Relaxed structures from a DFT study of these cases:
- an O vacancy with added F near the interface of amorphous Al2O3 on amorphous InGaZnO4
- an O vacancy near the interface of amorphous Al2O3 on amorphous InGaZnO4

They can include metastable forms and reference structures, such as a clean host or a free molecule. Learned potentials proposed many of the starting structures, and made any amorphous part.

A periodic cell (Al52FGa20In20O157Zn20, charge +1), relaxed in HSE06:
270
Lattice="11 0 0 0 11 0 0 0 25.6374" pbc="T T T"
O 7.588 9.483 0.221
O 0.239 9.918 0.222
Ga 8.357 3.734 0.268
In 2.587 3.988 0.463
O 5.662 7.225 0.479
Zn 6.902 0.209 0.728
Zn 3.525 0.587 0.7
O 8.975 5.331 1.029
In 3.597 7.592 1
O 1.418 7.699 1.035
Ga 5.688 5.368 1.065
In 10.96 6.135 1.118
In 9.4 9.072 1.061
O 5.837 3.289 1.226
O 3.834 5.461 1.192
O 3.053 2.266 1.627
O 9.11 2.683 1.597
Zn 0.024 2.887 1.616
O 3.337 9.846 1.593
O 0.39 0.954 1.713
Zn 1.461 9.653 1.805
O 0.933 4.494 2.154
O 5.799 0.316 2.356
O 9.667 7.521 2.5
O 8.788 10.577 2.47
Ga 5.827 2.138 2.598
O 6.379 5.634 2.827
Zn 8.444 5.803 2.899
O 4.324 7.73 3.022
Ga 10.362 0.295 3.073
Ga 2.849 2.054 3.434
Zn 8.881 2.871 3.51
O 0.401 9.719 3.461
In 4.263 9.902 3.481
O 1.087 6.736 3.656
O 7.194 2.069 3.815
O 4.604 2.688 3.889
Ga 1.363 4.896 3.947
Ga 10.753 7.968 3.939
Zn 5.019 4.705 3.982
O 2.886 0.374 4.111
O 9.301 4.579 4.234
Zn 2.91 7.132 4.213
In 7.383 10.933 4.153
O 1.627 3.033 4.341
In 6.021 7.368 4.294
O 6.02 9.419 4.424
O 10.124 1.462 4.468
O 3.224 5.197 4.538
O 7.894 6.931 5.01
Zn 1.599 10.188 5.017
O 2.973 8.842 5.093
Ga 5.692 2.433 5.526
O 6.182 4.228 5.508
O 8.756 10.09 5.5
Zn 0.14 2.987 5.674
O 10.629 8.125 5.726
O 6.562 0.904 5.941
O 0.87 4.948 5.865
In 8.255 5.033 5.941
O 5.043 6.859 6.109
In 2.79 4.079 6.377
In 9.779 0.564 6.477
O 4.125 2.355 6.587
In 8.66 8.251 6.572
Zn 0.286 6.568 6.722
O 0.827 10.757 6.716
In 3.855 8.321 6.918
O 9.731 2.623 7.013
Zn 2.728 0.969 7.116
O 1.49 2.572 7.183
O 4.14 10.417 7.283
Zn 5.639 5.432 7.384
O 9.4 6.327 7.361
O 1.733 7.73 7.604
In 6.369 10.836 7.667
O 7.431 4.458 7.765
O 7.064 8.836 7.809
Ga 0.823 9.341 7.926
O 3.997 4.526 8.001
O 8.442 0.443 8.132
In 8.083 2.573 8.482
O 6.081 1.909 8.646
Ga 4.412 2.743 8.557
O 10.136 9.079 8.653
In 0.246 3.036 8.821
Zn 8.556 5.528 9.001
O 4.196 8.35 9.011
O 3.329 1.193 9.117
Ga 3.883 10.248 9.175
O 5.923 6.133 9.277
O 1.977 9.796 9.355
O 10.969 1.109 9.555
O 9.424 3.795 9.615
Zn 2.268 7.628 9.575
In 6.291 8.161 9.642
O 5.694 10.401 9.775
O 1.687 3.917 9.997
In 9.37 10.923 9.961
Zn 1.668 0.53 10.168
O 8.337 7.063 10.225
Ga 9.991 7.918 10.153
O 4.524 3.453 10.368
Ga 4.706 5.311 10.367
O 0.501 6.952 10.393
Zn 6.134 1.252 10.549
O 8.087 1.485 10.583
O 3.224 6.448 10.762
Ga 2.873 3.036 11.179
O 9.75 9.386 11.315
In 1.23 5.36 11.586
O 2.178 1.443 11.74
In 9.174 2.839 11.705
O 5.891 8.496 11.947
O 3.378 9.37 11.872
O 5.448 5.942 12.029
Zn 7.546 6.263 11.963
Ga 4.226 7.529 11.992
O 5.267 1.222 12.243
O 10.934 3.718 12.162
O 8.126 4.511 12.411
Zn 4.993 10.339 12.415
O 2.848 4.279 12.501
O 10.143 1.151 12.836
Ga 0.968 1.305 13.108
Ga 9.79 8.923 13.108
O 8.294 7.743 13.212
Ga 2.279 9.114 13.349
Zn 4.356 4.906 13.436
O 0.543 8.266 13.439
O 3.267 7.353 13.525
Ga 5.937 2.042 13.706
O 0.61 5.588 13.661
O 7.787 2.191 13.828
Ga 6.683 8.426 13.762
Al 10.995 3.988 13.909
O 1.523 10.761 13.935
O 5.872 3.844 14.026
Al 7.759 4.055 14.075
O 6.242 10.174 14.076
O 1.014 2.632 14.357
O 9.481 9.919 14.601
Al 0.657 6.962 14.661
In 9.293 1.044 14.808
O 9.48 3.869 14.852
O 7.469 5.563 15.06
O 3.094 9.222 15.13
O 5.747 7.599 15.227
Al 3.644 7.497 15.335
O 5.31 1.438 15.382
O 4.134 5.691 15.36
O 10.208 7.214 15.611
Al 1.929 10.431 15.668
Al 6.178 10.918 15.67
Al 5.831 5.669 15.837
O 1.979 6.753 15.761
O 3.069 3.397 15.873
Al 1.392 2.532 16.117
Al 2.49 5.051 16.136
Al 8.653 6.464 16.062
Al 9.828 8.948 16.054
O 7.81 0.288 16.24
O 2.223 0.995 16.316
O 10.522 1.869 16.429
Al 4.592 2.742 16.428
O 0.705 4.26 16.408
O 8.196 8.216 16.38
O 0.459 9.643 16.389
Al 9.842 3.567 16.68
O 5.742 4.079 16.788
O 5.54 9.743 16.808
Al 6.514 8.198 16.932
O 8.068 2.784 17.237
O 8.921 5.122 17.217
O 3.964 7.661 17.301
O 6.638 6.372 17.379
Al 7.281 4.296 17.622
O 2.719 10.158 17.714
Al 7.89 1.136 17.784
Al 4.186 9.307 17.829
O 4.284 1.899 17.936
O 2.6 5.219 17.902
Al 2.617 1.032 18.146
O 1.526 2.521 18.115
Al 0.973 9.555 18.098
Al 2.761 6.878 18.369
O 10.28 3.47 18.531
Al 1.128 4.307 18.488
O 1.386 7.931 18.603
O 10.183 9.058 18.568
O 6.481 0.527 18.697
Al 10.88 1.775 18.695
O 6.74 8.476 18.721
O 9.318 0.79 18.755
O 0.844 0.168 18.863
O 0.107 5.729 18.878
Al 7.199 6.762 19.142
Al 9.458 5.018 19.212
O 7.44 4.712 19.338
O 8.93 6.799 19.337
Al 10.679 7.407 19.268
Al 5.089 1.48 19.474
O 4.555 9.326 19.62
Al 9.477 10.276 19.644
Al 6.379 9.935 19.79
O 3.336 0.855 19.9
O 3.491 6.737 19.984
O 1.882 4.228 20.299
O 5.962 2.783 20.447
O 5.972 6.38 20.386
O 0.425 1.877 20.49
O 7.985 10.174 20.501
Al 0.942 0.166 20.733
Al 6.161 4.612 20.768
Al 4.865 7.744 20.771
O 5.536 0.317 20.939
O 9.762 4.689 20.947
O 2.043 9.729 20.855
Al 3.728 10.407 20.887
Al 2.946 5.438 21.04
O 0.065 7.446 21
O 10.415 10.343 21.092
Al 1.308 3.004 21.428
O 6.205 8.789 21.468
Al 6.649 1.65 21.715
O 4.383 4.538 21.667
Al 1.616 8.116 21.734
Al 0.051 5.75 21.794
O 3.622 8.274 21.993
O 1.821 6.273 22.115
Al 7.605 9.621 22.129
O 8.245 2.378 22.201
O 7.164 4.816 22.311
Al 8.867 4.179 22.385
O 2.693 2.375 22.467
O 0.983 0.399 22.55
O 0.482 3.977 22.615
Al 4.151 3.267 22.874
Al 10.579 10.212 22.872
O 3.819 10.753 22.89
O 7.173 0.193 22.992
O 9.051 9.06 22.987
O 5.508 2.097 23.077
O 9.777 5.919 23.085
O 0.741 8.814 23.249
Al 2.418 0.83 23.323
F 5.117 6.466 23.478
Al 3.922 8.935 23.547
Al 5.477 0.205 23.684
Al 6.63 5.75 23.704
Al 9.288 7.45 23.744
Al 8.614 1.634 23.799
O 7.557 7.194 24.13
O 9.964 0.517 24.161
O 9.311 3.527 24.159
O 5.493 9.389 24.186
Al 0.095 3.914 24.296
O 4.114 3.492 24.624
O 2.85 8.394 24.765
O 2.126 0.537 24.98
Al 1.016 8.441 24.999
Al 5.721 2.716 25.126
O 6.658 4.618 25.081
Al 6.555 8.305 25.108
O 7.482 2.009 25.152
O 1.002 5.122 25.181
O 10.249 7.67 25.218
O 5.205 0.902 25.305
O 0.565 2.563 25.311
Al 0.399 0.748 25.487

A periodic cell (Al52FGa20In20O157Zn20, net moment 1 μB), relaxed in HSE06:
270
Lattice="11 0 0 0 11 0 0 0 25.6374" pbc="T T T"
O 7.594 9.481 0.204
O 0.244 9.914 0.208
Ga 8.351 3.736 0.276
In 2.58 3.982 0.472
O 5.658 7.218 0.469
Zn 3.537 0.58 0.713
Zn 6.94 0.209 0.764
O 8.971 5.333 1.024
In 3.593 7.589 1.008
O 1.415 7.696 1.031
Ga 5.684 5.362 1.068
In 10.961 6.131 1.131
In 9.402 9.068 1.061
O 5.836 3.285 1.224
O 3.831 5.459 1.181
O 3.055 2.26 1.63
O 9.108 2.679 1.593
Zn 0.021 2.88 1.629
O 3.333 9.835 1.588
O 0.384 0.945 1.71
Zn 1.455 9.65 1.81
O 0.944 4.486 2.143
O 5.783 0.317 2.351
O 8.767 10.595 2.435
O 9.664 7.519 2.495
Ga 5.812 2.137 2.602
O 6.375 5.624 2.822
Zn 8.438 5.808 2.908
O 4.315 7.721 3.023
Ga 10.346 0.289 3.069
Ga 2.839 2.051 3.44
Zn 8.877 2.868 3.514
O 0.385 9.715 3.455
In 4.25 9.894 3.488
O 1.078 6.728 3.641
O 7.186 2.07 3.809
O 4.592 2.689 3.894
Ga 1.354 4.889 3.949
Ga 10.745 7.961 3.944
Zn 5.014 4.708 3.992
O 2.871 0.368 4.106
O 9.314 4.578 4.225
Zn 2.9 7.126 4.221
In 7.372 10.934 4.157
O 1.601 3.026 4.326
In 6.018 7.363 4.302
O 6.013 9.414 4.418
O 10.111 1.46 4.458
O 3.215 5.191 4.542
O 7.902 6.92 4.995
Zn 1.585 10.183 5.022
O 2.962 8.838 5.095
Ga 5.681 2.435 5.533
O 6.18 4.227 5.511
O 8.758 10.083 5.478
Zn 0.134 2.99 5.677
O 10.635 8.124 5.731
O 6.543 0.899 5.938
O 0.868 4.951 5.867
In 8.266 5.022 5.941
O 5.038 6.853 6.115
In 2.786 4.099 6.401
In 9.775 0.56 6.469
O 4.115 2.364 6.596
In 8.652 8.247 6.563
Zn 0.282 6.566 6.738
O 0.83 10.761 6.728
In 3.848 8.316 6.926
O 9.725 2.629 7.012
Zn 2.715 0.968 7.117
O 1.487 2.581 7.187
O 4.133 10.416 7.296
Zn 5.645 5.43 7.385
O 9.396 6.327 7.367
O 1.73 7.723 7.619
In 6.354 10.836 7.672
O 7.426 4.455 7.768
O 7.057 8.839 7.808
Ga 0.82 9.337 7.933
O 4.002 4.531 8.03
O 8.431 0.443 8.124
In 8.076 2.57 8.478
Ga 4.404 2.737 8.565
O 6.071 1.902 8.651
O 10.134 9.078 8.672
In 0.238 3.04 8.819
Zn 8.548 5.529 9.001
O 4.19 8.345 9.026
O 3.312 1.198 9.124
Ga 3.871 10.245 9.188
O 5.932 6.13 9.286
O 1.969 9.796 9.371
O 10.941 1.134 9.608
O 9.415 3.795 9.624
Zn 2.267 7.625 9.587
In 6.294 8.161 9.64
O 5.672 10.402 9.809
O 1.687 3.907 10.008
In 9.353 10.903 9.95
Zn 1.648 0.535 10.167
O 8.341 7.051 10.245
Ga 9.994 7.91 10.166
O 4.528 3.44 10.385
Ga 4.704 5.301 10.353
O 0.508 6.949 10.419
Zn 6.127 1.258 10.557
O 8.078 1.474 10.593
O 3.224 6.433 10.773
Ga 2.872 3.022 11.184
O 9.757 9.377 11.334
In 1.238 5.349 11.591
In 9.187 2.834 11.678
O 2.18 1.429 11.753
O 3.378 9.351 11.885
O 5.449 5.926 12.032
Zn 7.547 6.241 11.96
Ga 4.228 7.514 11.998
O 5.889 8.483 11.976
O 10.94 3.709 12.168
O 5.263 1.214 12.261
O 8.13 4.489 12.427
Zn 5.008 10.325 12.391
O 2.842 4.256 12.519
O 10.141 1.157 12.861
Ga 0.968 1.296 13.115
Ga 9.788 8.904 13.115
O 8.297 7.718 13.237
Zn 4.362 4.891 13.426
Ga 2.281 9.101 13.356
O 3.27 7.336 13.537
O 0.547 8.254 13.461
Ga 5.932 2.028 13.723
O 0.616 5.57 13.68
Ga 6.683 8.412 13.768
O 7.777 2.175 13.872
Al 10.994 3.971 13.91
O 1.522 10.749 13.945
O 5.868 3.833 14.046
Al 7.762 4.032 14.086
O 6.253 10.162 14.089
O 1.014 2.619 14.373
O 9.483 9.903 14.611
Al 0.663 6.947 14.673
In 9.294 1.029 14.817
O 9.487 3.857 14.867
O 7.472 5.539 15.076
O 3.091 9.206 15.144
O 5.748 7.579 15.24
Al 3.647 7.481 15.341
O 5.309 1.421 15.402
O 4.132 5.673 15.37
O 10.214 7.198 15.627
Al 1.925 10.416 15.673
Al 6.186 10.902 15.678
Al 5.83 5.645 15.838
O 1.982 6.739 15.778
O 3.07 3.379 15.889
Al 1.393 2.517 16.13
Al 2.496 5.035 16.145
Al 8.658 6.447 16.065
Al 9.829 8.932 16.059
O 7.817 0.27 16.257
O 2.22 0.977 16.33
Al 4.592 2.724 16.442
O 0.71 4.246 16.434
O 8.198 8.195 16.39
O 0.458 9.63 16.402
O 10.526 1.855 16.451
Al 9.844 3.555 16.69
O 5.739 4.062 16.804
O 5.544 9.727 16.814
Al 6.512 8.177 16.935
O 8.068 2.774 17.248
O 8.924 5.111 17.228
O 3.968 7.648 17.31
O 6.636 6.35 17.388
Al 7.281 4.288 17.628
O 2.72 10.143 17.73
Al 7.89 1.126 17.793
Al 4.188 9.294 17.833
O 2.607 5.205 17.912
O 4.28 1.882 17.951
O 1.529 2.507 18.128
Al 0.976 9.542 18.108
Al 2.614 1.015 18.159
Al 2.763 6.866 18.373
O 10.28 3.458 18.541
Al 1.128 4.295 18.488
O 1.385 7.916 18.608
O 10.185 9.047 18.583
O 6.48 0.514 18.701
Al 10.879 1.764 18.696
O 6.741 8.459 18.724
O 9.317 0.781 18.766
O 0.842 0.157 18.868
O 0.107 5.717 18.882
Al 7.2 6.748 19.146
Al 9.459 5.005 19.218
O 7.443 4.697 19.346
O 8.93 6.786 19.345
Al 10.678 7.393 19.274
Al 5.088 1.462 19.486
O 4.557 9.312 19.623
Al 9.48 10.268 19.654
Al 6.38 9.92 19.794
O 3.331 0.836 19.914
O 3.492 6.727 19.989
O 1.881 4.22 20.304
O 5.97 6.364 20.386
O 0.426 1.868 20.496
O 5.963 2.767 20.451
O 7.985 10.161 20.504
Al 0.945 0.159 20.739
Al 6.161 4.596 20.772
Al 4.869 7.731 20.773
O 5.537 0.299 20.939
O 2.035 9.713 20.851
Al 3.726 10.382 20.898
O 9.764 4.676 20.951
Al 2.947 5.428 21.043
O 0.063 7.434 21.004
O 10.416 10.341 21.1
Al 1.308 2.997 21.433
O 6.212 8.772 21.465
Al 6.65 1.633 21.723
O 4.383 4.524 21.666
Al 1.611 8.109 21.738
Al 0.053 5.739 21.801
O 3.627 8.282 21.987
O 1.825 6.269 22.117
Al 7.605 9.611 22.134
O 8.245 2.37 22.202
O 7.162 4.81 22.311
Al 8.865 4.175 22.39
O 2.694 2.369 22.467
O 0.993 0.389 22.554
O 0.489 3.976 22.62
Al 4.153 3.256 22.879
Al 10.58 10.208 22.881
O 3.82 10.746 22.893
O 7.167 0.181 22.986
O 9.053 9.053 22.987
O 5.506 2.085 23.075
O 9.772 5.913 23.083
O 0.741 8.807 23.247
Al 2.424 0.826 23.33
F 5.115 6.459 23.456
Al 3.921 8.93 23.55
Al 5.481 0.196 23.696
Al 6.625 5.745 23.705
Al 9.285 7.444 23.748
Al 8.626 1.646 23.806
O 7.552 7.19 24.123
O 9.967 0.517 24.155
O 9.313 3.521 24.154
O 5.494 9.379 24.181
Al 0.096 3.911 24.302
O 4.114 3.484 24.624
O 2.847 8.381 24.758
O 2.135 0.54 24.986
Al 1.015 8.433 25
O 7.484 2.007 25.149
Al 5.72 2.705 25.134
O 6.656 4.612 25.076
Al 6.556 8.301 25.111
O 0.999 5.124 25.178
O 10.251 7.664 25.213
O 5.21 0.895 25.308
O 0.564 2.558 25.31
Al 0.407 0.744 25.493

A periodic cell (Al52FGa20In20O157Zn20, net moment 1 μB), relaxed in HSE06:
270
Lattice="11 0 0 0 11 0 0 0 25.6374" pbc="T T T"
O 7.593 9.472 0.238
O 0.273 9.895 0.187
Ga 8.311 3.717 0.312
In 2.555 3.934 0.481
O 5.628 7.136 0.478
Zn 6.964 0.251 0.712
Zn 3.566 0.537 0.692
O 8.938 5.318 1.045
Ga 5.66 5.277 1.084
In 10.931 6.11 1.15
In 3.538 7.501 1.097
O 1.371 7.697 1.084
In 9.432 9.072 1.066
O 5.843 3.231 1.159
O 3.81 5.386 1.256
O 3.067 2.212 1.626
O 9.101 2.66 1.606
Zn 0.007 2.856 1.633
O 3.339 9.774 1.555
O 0.394 0.924 1.703
Zn 1.458 9.659 1.81
O 0.923 4.464 2.156
O 5.763 0.3 2.285
O 8.789 10.583 2.442
O 9.664 7.508 2.502
Ga 5.791 2.113 2.568
O 6.367 5.576 2.828
Zn 8.425 5.795 2.934
Ga 10.362 0.28 3.078
O 4.308 7.686 3.059
Ga 2.84 2.025 3.433
Zn 8.859 2.848 3.526
O 0.396 9.705 3.464
In 4.261 9.872 3.457
O 1.09 6.71 3.664
O 7.168 2.037 3.78
O 4.593 2.669 3.881
Ga 10.757 7.948 3.943
Zn 5.008 4.685 4.004
Ga 1.355 4.868 3.956
O 2.877 0.334 4.076
In 7.385 10.917 4.145
O 9.31 4.553 4.236
O 1.611 3.002 4.331
Zn 2.901 7.105 4.287
In 6.021 7.34 4.313
O 6.031 9.394 4.371
O 10.112 1.452 4.463
O 3.214 5.17 4.562
O 7.905 6.895 4.993
Zn 1.6 10.17 5.027
O 2.981 8.833 5.112
Ga 5.678 2.41 5.522
O 6.185 4.199 5.516
O 8.762 10.071 5.483
Zn 0.131 2.975 5.677
O 10.639 8.109 5.731
O 6.546 0.877 5.926
O 0.862 4.929 5.872
In 8.27 5 5.954
O 5.039 6.842 6.124
In 2.783 4.073 6.404
In 9.778 0.549 6.477
O 4.114 2.342 6.591
In 8.658 8.234 6.564
Zn 0.286 6.551 6.738
O 0.836 10.751 6.727
In 3.86 8.312 6.943
O 9.716 2.622 7.012
Zn 2.714 0.954 7.131
O 1.482 2.564 7.192
O 4.141 10.41 7.307
Zn 5.645 5.417 7.392
O 9.399 6.316 7.37
O 1.735 7.713 7.621
In 6.36 10.829 7.671
O 7.424 4.451 7.781
O 7.053 8.826 7.798
Ga 0.824 9.328 7.932
O 4.002 4.515 8.023
O 8.433 0.435 8.13
In 8.08 2.565 8.485
O 6.075 1.894 8.646
Ga 4.411 2.73 8.564
O 10.136 9.073 8.667
In 0.241 3.041 8.824
Zn 8.549 5.527 9.008
O 4.195 8.342 9.041
O 3.321 1.194 9.132
Ga 3.879 10.242 9.2
O 5.929 6.129 9.289
O 1.972 9.792 9.37
O 10.948 1.129 9.598
O 9.42 3.796 9.625
Zn 2.266 7.623 9.591
In 6.302 8.159 9.641
O 5.686 10.397 9.808
O 1.69 3.911 10.009
In 9.358 10.909 9.959
Zn 1.652 0.53 10.168
O 8.339 7.058 10.242
Ga 9.995 7.913 10.164
O 4.536 3.442 10.383
Ga 4.708 5.302 10.365
O 0.508 6.951 10.421
Zn 6.133 1.254 10.555
O 8.082 1.484 10.592
O 3.225 6.435 10.778
Ga 2.879 3.024 11.18
O 9.76 9.379 11.331
In 1.246 5.356 11.596
O 2.182 1.434 11.747
In 9.185 2.846 11.686
O 3.382 9.364 11.881
O 5.449 5.936 12.037
Zn 7.546 6.257 11.964
Ga 4.229 7.524 11.999
O 5.892 8.491 11.98
O 10.933 3.736 12.173
O 5.268 1.221 12.257
O 8.126 4.504 12.421
Zn 5.011 10.334 12.402
O 2.851 4.258 12.515
O 10.147 1.164 12.844
Ga 0.972 1.308 13.11
Ga 9.793 8.911 13.115
O 8.3 7.729 13.236
Zn 4.363 4.898 13.431
Ga 2.283 9.117 13.353
O 3.267 7.351 13.535
O 0.551 8.265 13.458
Ga 5.943 2.039 13.714
O 0.641 5.583 13.691
Ga 6.69 8.428 13.769
O 7.789 2.192 13.854
Al -0.001 3.992 13.916
O 1.524 10.764 13.942
O 5.874 3.842 14.044
Al 7.765 4.051 14.082
O 6.26 10.178 14.089
O 1.014 2.632 14.363
O 9.484 9.916 14.603
Al 0.668 6.966 14.679
In 9.305 1.042 14.804
O 9.486 3.882 14.861
O 7.473 5.56 15.071
O 3.097 9.226 15.135
O 5.747 7.597 15.236
Al 3.653 7.503 15.337
O 5.32 1.438 15.393
O 4.133 5.691 15.363
O 10.215 7.22 15.625
Al 1.933 10.436 15.672
Al 6.197 10.923 15.68
Al 5.831 5.667 15.835
O 1.987 6.763 15.789
O 3.072 3.395 15.871
Al 1.391 2.531 16.122
Al 2.494 5.048 16.13
Al 8.657 6.469 16.062
Al 9.827 8.956 16.061
O 7.834 0.288 16.244
O 2.227 1 16.323
O 10.524 1.873 16.43
Al 4.598 2.746 16.425
O 0.708 4.261 16.417
O 8.194 8.217 16.388
O 0.456 9.659 16.392
Al 9.843 3.569 16.683
O 5.743 4.083 16.795
O 5.544 9.749 16.811
Al 6.506 8.196 16.932
O 8.077 2.799 17.236
O 8.927 5.132 17.225
O 3.973 7.676 17.3
O 6.638 6.371 17.383
Al 7.283 4.309 17.622
O 2.718 10.165 17.715
Al 7.913 1.148 17.779
Al 4.188 9.322 17.835
O 4.29 1.911 17.936
O 2.602 5.216 17.896
O 1.528 2.524 18.122
Al 0.972 9.57 18.098
Al 2.627 1.043 18.156
Al 2.741 6.887 18.327
O 10.286 3.477 18.535
Al 1.124 4.314 18.482
O 1.375 7.942 18.584
O 10.181 9.072 18.572
O 6.495 0.543 18.662
Al 10.891 1.784 18.72
O 6.721 8.477 18.724
O 9.328 0.805 18.77
O 0.85 0.171 18.88
O 0.106 5.742 18.869
Al 7.2 6.767 19.142
Al 9.459 5.03 19.205
O 7.443 4.723 19.339
O 8.931 6.812 19.345
Al 10.682 7.42 19.27
Al 5.11 1.504 19.469
O 4.552 9.358 19.629
Al 9.494 10.29 19.659
Al 6.387 9.97 19.772
O 3.338 0.881 19.899
O 3.473 6.753 19.937
O 1.865 4.244 20.298
O 5.956 6.386 20.37
O 0.433 1.879 20.506
O 5.95 2.808 20.464
O 7.994 10.156 20.495
Al 4.851 7.774 20.69
Al 0.971 0.165 20.751
Al 6.151 4.62 20.766
O 5.572 0.351 20.884
O 9.761 4.694 20.937
O 2.085 9.73 20.878
Al 3.762 10.475 20.939
Al 2.932 5.466 21.009
O 0.087 7.456 20.999
O 10.437 10.342 21.103
Al 1.305 3.02 21.44
O 6.191 8.779 21.468
O 4.369 4.613 21.686
Al 6.596 1.661 21.796
Al 0.048 5.762 21.794
Al 1.641 8.138 21.757
O 3.641 8.179 22.003
O 1.821 6.27 22.124
Al 7.592 9.616 22.119
O 8.246 2.35 22.23
O 7.175 4.853 22.298
Al 8.875 4.177 22.376
O 2.682 2.424 22.475
O 1.006 0.404 22.564
O 0.448 3.983 22.62
O 3.871 10.891 22.766
Al 4.128 3.33 22.89
Al 10.601 10.215 22.887
O 7.021 0.116 22.993
O 9.044 9.069 22.988
O 5.585 2.345 23.114
O 9.757 5.932 23.068
Al 2.47 0.83 23.307
O 0.748 8.803 23.266
F 5.08 6.504 23.536
Al 4.128 8.08 23.635
Al 6.676 5.729 23.724
Al 9.286 7.462 23.742
Al 5.38 10.892 23.717
Al 8.687 1.709 23.846
O 7.551 7.186 24.149
O 9.98 0.523 24.165
O 9.31 3.531 24.173
O 5.408 9.151 24.222
Al 0.097 3.913 24.311
O 4.062 3.507 24.648
O 2.839 8.02 24.749
O 2.163 0.535 24.969
Al 5.703 2.648 25.016
Al 1.024 8.364 25.002
O 6.653 4.602 25.064
O 5.202 0.822 25.215
O 7.501 1.971 25.165
O 0.981 5.127 25.197
O 10.241 7.649 25.217
Al 6.583 8.251 25.214
O 0.576 2.556 25.315
Al 0.443 0.73 25.479
